Relaxed structures: I4/mmm CaO2(001) on I-4 Cu2ZnSnS4(001)

5 cells of CaO2(001) on 2 of Cu2ZnSnS4(001), with [2-10] along [110]; the film is strained by +4.3% and +4.3% in the plane and −5.2% along its normal. The learned potential PET-MAD placed the film on the substrate, for up to three pairs of terminations. DFT then relaxed up to 6 Å on each side of the interface, with the rest of the substrate held and the rest of the film rigid, and the same atoms of each slab alone.

The interface (30 Ca, 20 Cu, 60 O, 40 S, 10 Sn and 10 Zn atoms), relaxed in r2SCAN+rVV10:
170
Lattice="5.3958 5.3958 0 -5.3958 5.3958 0 0 0 60.48" pbc="T T F"
Cu 2.668 2.717 7.851
Zn 0.033 10.752 8.023
S -1.291 3.991 8.411
S 1.276 6.786 8.406
S 1.306 1.464 8.806
S -1.312 9.31 8.802
Cu -0.228 2.874 10.024
Sn -2.445 5.202 9.998
Sn 2.458 5.595 9.989
Cu 0.237 7.917 10.02
S -1.304 1.371 11.395
S 1.247 4.002 11.392
S -1.238 6.794 11.398
S 1.303 9.428 11.391
Zn -2.701 2.701 12.701
Zn 2.698 2.699 12.672
Cu 0.001 5.392 12.715
Cu 5.391 5.397 12.684
S -1.393 4.125 13.991
S 4.003 4.125 13.991
S -4.003 6.666 13.991
S 1.393 6.666 13.991
Sn 0 2.698 15.384
Cu -2.698 5.396 15.384
Cu 2.698 5.396 15.384
Sn 0 8.094 15.384
S -3.968 4.091 16.776
S 1.427 4.091 16.776
S -1.427 6.701 16.776
S 3.968 6.701 16.776
Zn 0 0 18.076
Cu -2.698 2.698 18.076
Cu 2.698 2.698 18.076
Zn 0 5.396 18.076
S 1.305 1.427 19.376
S -1.305 3.968 19.376
S 1.305 6.823 19.376
S -1.305 9.364 19.376
Cu 0 2.698 20.768
Sn -2.698 5.396 20.768
Sn 2.698 5.396 20.768
Cu 0 8.094 20.768
S -1.27 1.393 22.161
S 1.27 4.003 22.161
S -1.27 6.789 22.161
S 1.27 9.399 22.161
Cu 0 0 23.46
Zn -2.698 2.698 23.46
Zn 2.698 2.698 23.46
Cu 0 5.396 23.46
S -1.393 4.125 24.76
S 4.003 4.125 24.76
S -4.003 6.666 24.76
S 1.393 6.666 24.76
Sn 0 2.698 26.153
Cu -2.698 5.396 26.153
Cu 2.698 5.396 26.153
Sn 0 8.094 26.153
S -3.968 4.091 27.545
S 1.427 4.091 27.545
S -1.427 6.701 27.545
S 3.968 6.701 27.545
Zn 0.002 0.004 28.841
Cu 2.692 2.693 28.84
Cu 2.695 8.09 28.849
Zn -0.006 5.39 28.863
S 1.271 1.459 30.138
S -1.283 9.347 30.117
S -1.343 3.975 30.174
S 1.327 6.809 30.166
Sn 2.651 5.28 31.536
Sn -2.66 5.52 31.545
Cu 0.114 8.193 31.529
Cu -0.108 2.654 31.583
S 1.35 3.783 32.939
S -1.227 6.945 32.892
S -4.132 4.167 32.971
S 4.159 6.56 32.962
Cu -0.262 5.069 33.579
Zn -2.612 2.743 33.716
O -1.68 4.76 35.078
Ca -2.537 7.916 35.222
O -0.402 9.035 35.547
O 0.829 1.584 35.637
O 2.755 7.434 35.57
O 1.551 4.56 35.674
Ca -3.787 4.833 36.135
O -1.597 5.798 36.184
Ca 0.516 6.866 36.344
Ca -0.407 3.402 36.407
Ca 3.629 5.443 36.362
O 2.464 8.172 36.838
O 0.183 1.171 36.909
O -1.044 8.656 36.856
O 1.469 4.931 37.122
O -3.777 4.71 38.615
O -2.85 7.888 38.597
O -0.673 3.763 38.661
O 3.832 5.891 38.666
O 0.324 7.022 38.67
Ca 0.501 1.288 39.325
Ca 2.559 7.801 39.316
Ca -0.727 8.923 39.296
Ca 1.467 4.456 39.403
Ca -1.733 5.704 39.36
O -0.717 3.26 40.053
O -3.954 4.339 40.053
O 3.6 5.418 40.053
O 0.362 6.497 40.053
O -2.875 7.577 40.053
O 0.365 1.102 41.713
O 1.444 4.339 41.713
O -1.794 5.419 41.713
O 2.523 7.577 41.713
O -0.715 8.656 41.713
Ca -0.716 3.26 42.454
Ca -3.953 4.34 42.454
Ca 3.601 5.419 42.454
Ca 0.363 6.498 42.454
Ca -2.874 7.577 42.454
O 0.362 1.102 43.198
O 1.441 4.339 43.198
O -1.796 5.418 43.198
O 2.52 7.577 43.198
O -0.717 8.656 43.198
O -0.715 3.26 44.858
O -3.952 4.339 44.858
O 3.602 5.418 44.858
O 0.365 6.498 44.858
O -2.873 7.577 44.858
Ca 0.363 1.102 45.599
Ca 1.442 4.34 45.599
Ca -1.795 5.419 45.599
Ca 2.522 7.577 45.599
Ca -0.716 8.656 45.599
O -0.717 3.26 46.343
O -3.954 4.339 46.343
O 3.6 5.418 46.343
O 0.362 6.497 46.343
O -2.875 7.577 46.343
O 0.365 1.102 48.002
O 1.444 4.339 48.002
O -1.794 5.419 48.002
O 2.523 7.577 48.002
O -0.715 8.656 48.002
Ca -0.935 3.34 48.706
Ca -4.172 4.42 48.706
Ca 3.382 5.499 48.706
Ca 0.144 6.578 48.706
Ca -3.093 7.657 48.706
O -0.08 1.28 49.412
O 0.999 4.518 49.412
O -2.238 5.597 49.412
O 2.078 7.755 49.412
O -1.159 8.835 49.412
O 2.322 2.407 51.147
O -0.915 3.486 51.147
O -4.152 4.565 51.147
O 3.402 5.644 51.147
O 0.164 6.724 51.147
Ca 0.098 1.186 51.811
Ca 1.178 4.423 51.811
Ca -2.06 5.502 51.811
Ca 2.257 7.661 51.811
Ca -0.981 8.74 51.811
O -1.076 3.177 52.608
O 3.24 5.335 52.608
O 0.003 6.414 52.608
O -3.234 7.493 52.608
O 1.082 9.652 52.608

The strained slab of I4/mmm CaO2(001) alone (30 Ca and 60 O atoms), relaxed in r2SCAN+rVV10:
90
Lattice="5.3958 5.3958 0 -5.3958 5.3958 0 0 0 30.24" pbc="T T F"
O 2.246 7.681 6.542
O -0.057 1.473 6.616
O -2.321 5.371 6.635
O 1.444 4.584 6.656
O -0.825 8.501 6.672
Ca 2.267 2.284 7.382
Ca -1.099 3.444 7.381
Ca -4.293 4.315 7.388
Ca 3.434 5.651 7.384
Ca 0.234 6.504 7.394
O 0.245 1.019 8.012
O 0.961 4.289 8.043
O -1.879 5.693 8.03
O 2.245 7.685 8.04
O -1.174 8.964 8.053
O 2.035 2.362 9.779
O -1.2 3.389 9.77
O -4.391 4.52 9.763
O 3.134 5.622 9.768
O -0.088 6.681 9.763
Ca 0.114 1.214 10.425
Ca 1.215 4.436 10.442
Ca -2.05 5.517 10.425
Ca -0.955 8.75 10.437
Ca 2.283 7.671 10.503
O -0.715 3.278 11.169
O -3.953 4.357 11.169
O 3.601 5.436 11.169
O 0.364 6.515 11.169
O -2.874 7.594 11.169
O 0.366 1.119 12.829
O 1.446 4.357 12.829
O -1.792 5.436 12.829
O 2.525 7.594 12.829
O -0.713 8.674 12.829
Ca -0.714 3.278 13.57
Ca -3.952 4.357 13.57
Ca 3.603 5.436 13.57
Ca 0.365 6.515 13.57
Ca -2.872 7.595 13.57
O 0.364 1.119 14.314
O 1.443 4.357 14.314
O -1.794 5.436 14.314
O 2.522 7.594 14.314
O -0.715 8.673 14.314
O -0.713 3.278 15.974
O -3.95 4.357 15.974
O 3.604 5.436 15.974
O 0.366 6.515 15.974
O -2.871 7.594 15.974
Ca 0.365 1.12 16.715
Ca 1.444 4.357 16.715
Ca -1.793 5.436 16.715
Ca 2.523 7.595 16.715
Ca -0.714 8.674 16.715
O -0.715 3.278 17.459
O -3.953 4.357 17.459
O 3.601 5.436 17.459
O 0.364 6.515 17.459
O -2.874 7.594 17.459
O 0.366 1.119 19.118
O 1.446 4.357 19.118
O -1.792 5.436 19.118
O 2.525 7.594 19.118
O -0.713 8.674 19.118
Ca -0.933 3.358 19.822
Ca -4.171 4.437 19.822
Ca 3.383 5.516 19.822
Ca 0.146 6.595 19.822
Ca -3.091 7.675 19.822
O -0.078 1.298 20.528
O 1.001 4.535 20.528
O -2.237 5.615 20.528
O 2.08 7.773 20.528
O -1.157 8.852 20.528
O 2.324 2.425 22.263
O -0.913 3.504 22.263
O -4.151 4.583 22.263
O 3.403 5.662 22.263
O 0.166 6.741 22.263
Ca 0.1 1.203 22.927
Ca 1.179 4.441 22.927
Ca -2.058 5.52 22.927
Ca 2.258 7.678 22.927
Ca -0.979 8.757 22.927
O -1.074 3.194 23.724
O 3.242 5.353 23.724
O 0.005 6.432 23.724
O -3.233 7.511 23.724
O 1.084 9.669 23.724

The interface (30 Ca, 20 Cu, 60 O, 40 S, 10 Sn and 10 Zn atoms), relaxed in r2SCAN+rVV10:
170
Lattice="5.3958 5.3958 0 -5.3958 5.3958 0 0 0 60.48" pbc="T T F"
Sn -2.011 4.812 7.519
Cu -0.123 2.827 8.438
S 1.45 4.235 8.637
S 3.944 6.588 8.638
S -4.053 4.078 8.739
S -1.204 6.821 8.72
Zn 2.673 2.724 9.809
Cu 0.039 0.102 9.91
Zn 2.616 7.963 9.894
Cu -0.026 5.345 9.971
S -1.45 4.073 11.325
S 4.023 4.155 11.255
S 1.371 6.588 11.344
S -3.949 6.685 11.309
Sn -0.009 8.102 12.635
Sn 0.007 2.693 12.651
Cu -2.689 5.389 12.693
Cu 2.738 5.356 12.687
S -3.968 4.091 14.085
S 1.427 4.091 14.085
S -1.427 6.701 14.085
S 3.968 6.701 14.085
Zn 0 0 15.385
Cu -2.698 2.698 15.385
Cu 2.698 2.698 15.385
Zn 0 5.396 15.385
S 1.305 1.427 16.685
S -1.305 3.968 16.685
S 1.305 6.823 16.685
S -1.305 9.364 16.685
Cu 0 2.698 18.077
Sn -2.698 5.396 18.077
Sn 2.698 5.396 18.077
Cu 0 8.094 18.077
S -1.27 1.393 19.47
S 1.27 4.003 19.47
S -1.27 6.789 19.47
S 1.27 9.399 19.47
Cu 0 0 20.77
Zn -2.698 2.698 20.77
Zn 2.698 2.698 20.77
Cu 0 5.396 20.77
S -1.393 4.125 22.069
S 4.003 4.125 22.069
S -4.003 6.666 22.069
S 1.393 6.666 22.069
Sn 0 2.698 23.462
Cu -2.698 5.396 23.462
Cu 2.698 5.396 23.462
Sn 0 8.094 23.462
S -3.968 4.091 24.854
S 1.427 4.091 24.854
S -1.427 6.701 24.854
S 3.968 6.701 24.854
Zn 0 0 26.154
Cu -2.698 2.698 26.154
Cu 2.698 2.698 26.154
Zn 0 5.396 26.154
S 1.305 1.427 27.454
S -1.305 3.968 27.454
S 1.305 6.823 27.454
S -1.305 9.364 27.454
Cu 0.01 2.708 28.745
Sn 2.689 5.396 28.835
Sn -2.7 5.385 28.931
Cu -0.006 8.077 28.862
S -1.233 1.436 30.118
S 1.21 3.987 30.148
S -1.218 6.813 30.341
S 1.254 9.306 30.334
Cu 5.216 5.29 31.446
Zn 2.656 2.768 31.513
Cu 0.068 5.361 31.62
Zn 2.773 7.982 31.588
S -4.128 6.647 32.687
S 3.514 4.613 32.783
S 1.945 6.118 32.811
S -1.425 4.108 32.939
Cu -2.584 5.677 33.953
Sn 0.575 3.171 34.123
O -0.744 1.984 35.649
Ca 2.58 6.135 35.658
O -3.018 6.48 35.691
O 0.139 5.536 35.763
O 3.988 4.125 35.936
O 1.823 8.356 35.988
Ca -1.676 4.227 36.622
Ca -4.961 5.518 36.631
Ca -0.264 7.547 36.673
Ca 2.002 3.198 36.822
O -0.209 2.385 36.995
O 0.857 5.448 37.082
O -2.382 6.494 37.143
O 3.726 4.749 37.281
O 1.519 8.993 37.305
O 1.642 3.468 38.988
O -1.411 4.535 38.97
O -4.722 5.727 38.998
O 2.748 6.73 38.963
O -0.573 7.8 38.973
Ca -0.512 2.224 39.64
Ca 0.65 5.487 39.568
Ca 3.806 4.39 39.68
Ca -2.62 6.449 39.714
Ca 1.646 8.637 39.676
O 1.63 3.036 40.386
O -1.608 4.115 40.386
O -4.845 5.194 40.386
O 2.709 6.273 40.386
O -0.529 7.353 40.386
O -0.526 1.957 42.046
O 3.791 4.115 42.046
O 0.553 5.194 42.046
O -2.684 6.274 42.046
O 1.632 8.432 42.046
Ca 1.631 3.036 42.788
Ca -1.607 4.115 42.788
Ca -4.844 5.195 42.788
Ca 2.71 6.274 42.788
Ca -0.527 7.353 42.788
O -0.529 1.957 43.531
O 3.788 4.115 43.531
O 0.551 5.194 43.531
O -2.687 6.273 43.531
O 1.63 8.432 43.531
O 1.632 3.036 45.191
O -1.605 4.115 45.191
O -4.843 5.194 45.191
O 2.711 6.274 45.191
O -0.526 7.353 45.191
Ca -0.527 1.957 45.932
Ca 3.789 4.115 45.932
Ca 0.552 5.195 45.932
Ca -2.686 6.274 45.932
Ca 1.631 8.432 45.932
O 1.63 3.036 46.676
O -1.608 4.115 46.676
O -4.845 5.194 46.676
O 2.709 6.273 46.676
O -0.529 7.353 46.676
O -0.526 1.957 48.336
O 3.791 4.115 48.336
O 0.553 5.194 48.336
O -2.684 6.274 48.336
O 1.632 8.432 48.336
Ca 1.412 3.116 49.039
Ca -1.826 4.195 49.039
Ca -5.063 5.275 49.039
Ca 2.491 6.354 49.039
Ca -0.747 7.433 49.039
O -0.971 2.136 49.745
O 3.346 4.294 49.745
O 0.108 5.373 49.745
O -3.129 6.452 49.745
O 1.187 8.611 49.745
O 1.432 3.262 51.48
O -1.806 4.341 51.48
O -5.043 5.42 51.48
O 2.511 6.5 51.48
O -0.727 7.579 51.48
Ca -0.793 2.041 52.144
Ca 3.524 4.199 52.144
Ca 0.287 5.278 52.144
Ca -2.951 6.357 52.144
Ca 1.366 8.516 52.144
O 1.27 2.953 52.941
O -1.967 4.032 52.941
O 2.35 6.19 52.941
O -0.888 7.269 52.941
O 0.191 10.507 52.941
